Relaxed structures: Pm-3m Cu3Au(100) on Pna21 CdP2(100)

2 cells of Cu3Au(100) on 1 of CdP2(100), with [01-1] along [001]; the film is strained by +2.5% and −1.9% in the plane and −0.4% along its normal. The learned potential PET-MAD placed the film on the substrate, for up to three pairs of terminations. DFT then relaxed up to 6 Å on each side of the interface, with the rest of the substrate held and the rest of the film rigid, and the same atoms of each slab alone.

The interface (8 Au, 8 Cd, 24 Cu and 16 P atoms), relaxed in r2SCAN+rVV10:
56
Lattice="5.1701 0 0 0 5.4024 0 0 0 46.08" pbc="T T F"
P 4.522 2.498 6.929
Cd 2.795 0.645 7.214
P 3.411 3.843 8.221
P 0.71 1.497 8.373
P 1.788 3.017 9.479
Cd 0.014 4.845 9.82
Cd 2.588 2.16 11.713
P 4.375 0.318 12.048
P 3.357 4.176 13.172
P 0.772 1.226 13.296
P 1.79 5.085 14.42
Cd 0.003 3.242 14.755
Cd 2.588 0.541 16.673
P 4.375 2.384 17.008
P 3.357 3.927 18.131
P 0.772 1.475 18.256
P 1.79 3.019 19.379
Cd 0.003 4.861 19.714
Cd 2.612 2.171 21.613
P 4.408 0.319 21.97
P 3.198 4.3 23.066
P 0.816 1.244 23.195
Cd 4.697 2.916 24.511
P 1.969 5.382 24.6
Cu 3.188 1.288 26.175
Cu 0.651 1.475 26.341
Cu 0.837 4.278 26.286
Cu 3.354 4.094 26.364
Au 2.019 2.767 28.136
Cu 4.601 2.788 28.077
Cu 2.013 0.085 28.229
Au 4.591 0.098 28.155
Cu 0.713 1.448 30.006
Cu 3.318 1.455 29.998
Cu 0.709 4.113 29.986
Cu 3.313 4.119 29.998
Cu 2.013 0.083 31.848
Au 4.598 0.083 31.848
Au 2.013 2.784 31.848
Cu 4.598 2.784 31.848
Cu 0.721 1.434 33.703
Cu 3.306 1.434 33.703
Cu 0.721 4.135 33.703
Cu 3.306 4.135 33.703
Cu 2.014 0.083 35.547
Au 4.599 0.083 35.535
Au 2.014 2.784 35.535
Cu 4.599 2.785 35.547
Cu 0.722 1.434 37.388
Cu 3.311 1.437 37.388
Cu 0.726 4.138 37.388
Cu 3.307 4.135 37.388
Cu 2.017 0.084 39.099
Cu 4.602 2.785 39.099
Au 4.6 0.082 39.239
Au 2.015 2.783 39.239

The slab of Pna21 CdP2(100) alone (8 Cd and 16 P atoms), relaxed in r2SCAN+rVV10:
24
Lattice="5.1701 0 0 0 5.4024 0 0 0 30.72" pbc="T T F"
P 4.522 2.498 6.574
Cd 2.795 0.645 6.86
P 3.411 3.843 7.867
P 0.71 1.497 8.019
P 1.788 3.017 9.125
Cd 0.014 4.845 9.465
Cd 2.588 2.16 11.359
P 4.375 0.318 11.694
P 3.357 4.176 12.817
P 0.772 1.226 12.942
P 1.79 5.085 14.065
Cd 0.003 3.242 14.4
Cd 2.588 0.541 16.318
P 4.375 2.384 16.653
P 3.357 3.927 17.777
P 0.772 1.475 17.901
P 1.79 3.019 19.025
Cd 0.003 4.861 19.36
Cd 2.598 2.156 21.272
P 4.375 0.314 21.606
P 3.292 4.213 22.733
P 0.819 1.165 22.863
Cd 0.22 3.368 23.89
P 1.93 5.231 24.17

The strained slab of Pm-3m Cu3Au(100) alone (8 Au and 24 Cu atoms), relaxed in r2SCAN+rVV10:
32
Lattice="5.1701 0 0 0 5.4024 0 0 0 25.92" pbc="T T F"
Cu 0.724 1.437 6.528
Cu 3.309 1.437 6.528
Cu 0.724 4.138 6.528
Cu 3.309 4.139 6.528
Cu 2.017 0.087 8.306
Au 4.602 0.087 8.311
Au 2.017 2.788 8.311
Cu 4.602 2.788 8.306
Cu 0.724 1.438 10.16
Cu 3.309 1.438 10.16
Cu 0.724 4.139 10.16
Cu 3.309 4.139 10.16
Cu 2.017 0.087 12.01
Au 4.602 0.087 12.01
Au 2.017 2.789 12.01
Cu 4.602 2.789 12.01
Cu 0.724 1.438 13.865
Cu 3.309 1.438 13.865
Cu 0.724 4.139 13.865
Cu 3.309 4.139 13.865
Cu 2.018 0.088 15.709
Au 4.602 0.087 15.698
Au 2.017 2.788 15.698
Cu 4.603 2.789 15.709
Cu 0.725 1.438 17.551
Cu 3.314 1.441 17.551
Cu 0.729 4.142 17.551
Cu 3.31 4.139 17.551
Cu 2.02 0.088 19.262
Cu 4.605 2.789 19.262
Au 4.604 0.086 19.402
Au 2.019 2.787 19.402

The interface (8 Au, 8 Cd, 24 Cu and 16 P atoms), relaxed in r2SCAN+rVV10:
56
Lattice="5.1701 0 0 0 5.4024 0 0 0 46.08" pbc="T T F"
P 4.522 2.498 6.837
Cd 2.795 0.645 7.122
P 3.411 3.843 8.129
P 0.71 1.497 8.281
P 1.788 3.017 9.387
Cd 0.014 4.845 9.728
Cd 2.588 2.16 11.621
P 4.375 0.318 11.956
P 3.357 4.176 13.08
P 0.772 1.226 13.204
P 1.79 5.085 14.328
Cd 0.003 3.242 14.663
Cd 2.588 0.541 16.581
P 4.375 2.384 16.916
P 3.357 3.927 18.039
P 0.772 1.475 18.164
P 1.79 3.019 19.287
Cd 0.003 4.861 19.622
Cd 2.609 2.159 21.515
P 4.402 0.309 21.874
P 3.193 4.288 22.973
P 0.804 1.253 23.092
Cd 4.664 2.889 24.438
P 1.968 5.392 24.456
Au 3.237 1.358 26.26
Au 0.792 4.247 26.363
Cu 0.662 1.523 26.55
Cu 3.364 4.081 26.555
Cu 4.596 0.115 28.243
Cu 2.024 2.792 28.244
Cu 4.6 2.798 28.208
Cu 2.029 0.123 28.277
Cu 0.73 1.458 30.089
Au 3.323 1.471 30.093
Au 0.724 4.149 30.081
Cu 3.315 4.159 30.084
Cu 2.024 0.109 31.935
Cu 4.609 0.109 31.935
Cu 2.024 2.811 31.935
Cu 4.609 2.811 31.935
Cu 0.731 1.46 33.79
Au 3.316 1.46 33.79
Au 0.731 4.161 33.79
Cu 3.316 4.161 33.79
Cu 2.022 0.111 35.633
Cu 4.608 0.108 35.632
Cu 2.023 2.809 35.632
Cu 4.607 2.812 35.633
Cu 0.731 1.458 37.502
Au 3.317 1.458 37.482
Au 0.732 4.16 37.482
Cu 3.316 4.159 37.502
Cu 2.025 0.108 39.283
Cu 4.611 0.108 39.283
Cu 2.026 2.809 39.283
Cu 4.61 2.809 39.283

The strained slab of Pm-3m Cu3Au(100) alone (8 Au and 24 Cu atoms), relaxed in r2SCAN+rVV10:
32
Lattice="5.1701 0 0 0 5.4024 0 0 0 25.92" pbc="T T F"
Au 3.315 1.457 6.512
Au 0.73 4.158 6.512
Cu 0.73 1.457 6.632
Cu 3.315 4.158 6.632
Cu 2.022 0.107 8.351
Cu 4.607 0.106 8.351
Cu 2.022 2.807 8.351
Cu 4.607 2.808 8.351
Cu 0.73 1.457 10.187
Au 3.315 1.457 10.207
Au 0.729 4.159 10.207
Cu 3.315 4.159 10.187
Cu 2.022 0.107 12.054
Cu 4.607 0.107 12.054
Cu 2.022 2.808 12.054
Cu 4.607 2.808 12.054
Cu 0.729 1.458 13.909
Au 3.314 1.458 13.909
Au 0.729 4.159 13.909
Cu 3.314 4.159 13.909
Cu 2.02 0.108 15.752
Cu 4.606 0.105 15.751
Cu 2.021 2.807 15.751
Cu 4.605 2.809 15.752
Cu 0.729 1.456 17.62
Au 3.315 1.456 17.601
Au 0.73 4.157 17.601
Cu 3.314 4.157 17.62
Cu 2.023 0.106 19.402
Cu 4.609 0.106 19.402
Cu 2.023 2.807 19.402
Cu 4.608 2.807 19.402
